Relaxed structures: P63/mmc Mg(0001) on Im-3m Fe(111)

7 cells of Mg(0001) on 4 of Fe(111), with [41-50] along [10-1]; the film is strained by −2.9% and −2.9% in the plane and +1.4% along its normal. The learned potential PET-MAD placed the film on the substrate, for up to three pairs of terminations. DFT then relaxed up to 6 Å on each side of the interface, with the rest of the substrate held and the rest of the film rigid, and the same atoms of each slab alone.

The slab of Im-3m Fe(111) alone (Fe56), relaxed in r2SCAN+rVV10:
56
Lattice="8.075 0 0 -4.0375 6.9932 0 0 0 24" pbc="T T F"
Fe 0 2.331 6.643
Fe 4.038 2.331 6.643
Fe -2.019 5.828 6.643
Fe 2.019 5.828 6.643
Fe 0 0 7.467
Fe 4.037 0 7.467
Fe -2.019 3.497 7.467
Fe 2.019 3.497 7.467
Fe 2.019 1.165 8.291
Fe 6.056 1.165 8.291
Fe 0 4.662 8.291
Fe 4.037 4.662 8.291
Fe 0 2.331 9.116
Fe 4.038 2.331 9.116
Fe -2.019 5.828 9.116
Fe 2.019 5.828 9.116
Fe 0 0 9.94
Fe 4.038 0 9.94
Fe -2.019 3.497 9.94
Fe 2.019 3.497 9.94
Fe 2.019 1.165 10.764
Fe 6.056 1.165 10.764
Fe 0 4.662 10.764
Fe 4.037 4.662 10.764
Fe 0 2.331 11.588
Fe 4.038 2.331 11.588
Fe -2.019 5.828 11.588
Fe 2.019 5.828 11.588
Fe 4.029 0.005 12.401
Fe 8.066 0.005 12.4
Fe 2.01 3.502 12.4
Fe 6.048 3.502 12.402
Fe 2.005 1.173 13.237
Fe 6.041 1.174 13.238
Fe -0.015 4.671 13.238
Fe 4.024 4.67 13.237
Fe -0.018 2.342 14.044
Fe 4.019 2.342 14.044
Fe -2.037 5.838 14.044
Fe 2 5.838 14.044
Fe 4.015 0.013 14.874
Fe 8.053 0.013 14.872
Fe 1.997 3.509 14.872
Fe 6.034 3.509 14.874
Fe 1.995 1.179 15.805
Fe 6.032 1.179 15.806
Fe -0.024 4.676 15.806
Fe 4.014 4.676 15.805
Fe -0.016 2.34 16.454
Fe 4.021 2.34 16.455
Fe -2.035 5.837 16.455
Fe 2.003 5.837 16.454
Fe 4.021 0.009 17.233
Fe 8.059 0.009 17.232
Fe 2.002 3.505 17.232
Fe 6.04 3.506 17.233

The strained slab of P63/mmc Mg(0001) alone (Mg35), relaxed in r2SCAN+rVV10:
35
Lattice="8.075 0 0 -4.0375 6.9932 0 0 0 24" pbc="T T F"
Mg 5.46 0.492 6.731
Mg 0.27 1.488 6.726
Mg 3.151 2.49 6.728
Mg 6.037 3.488 6.725
Mg 0.846 4.486 6.734
Mg 3.73 5.486 6.732
Mg -1.46 6.486 6.726
Mg 7.193 0.16 9.378
Mg 2.002 1.159 9.376
Mg 4.886 2.161 9.381
Mg -0.307 3.156 9.381
Mg 2.578 4.157 9.379
Mg -2.61 5.155 9.38
Mg 0.272 6.156 9.379
Mg 5.461 0.492 11.997
Mg 0.27 1.492 11.997
Mg 3.154 2.49 11.997
Mg 6.038 3.49 11.997
Mg 0.847 4.489 11.997
Mg 3.731 5.488 11.997
Mg -1.46 6.487 11.997
Mg 7.195 0.158 14.624
Mg 2.003 1.157 14.624
Mg 4.887 2.156 14.624
Mg -0.304 3.155 14.624
Mg 2.58 4.154 14.624
Mg -2.611 5.153 14.624
Mg 0.273 6.152 14.624
Mg 5.462 0.493 17.275
Mg 0.271 1.492 17.275
Mg 3.155 2.491 17.275
Mg 6.039 3.49 17.275
Mg 0.848 4.489 17.275
Mg 3.732 5.488 17.275
Mg -1.46 6.487 17.275
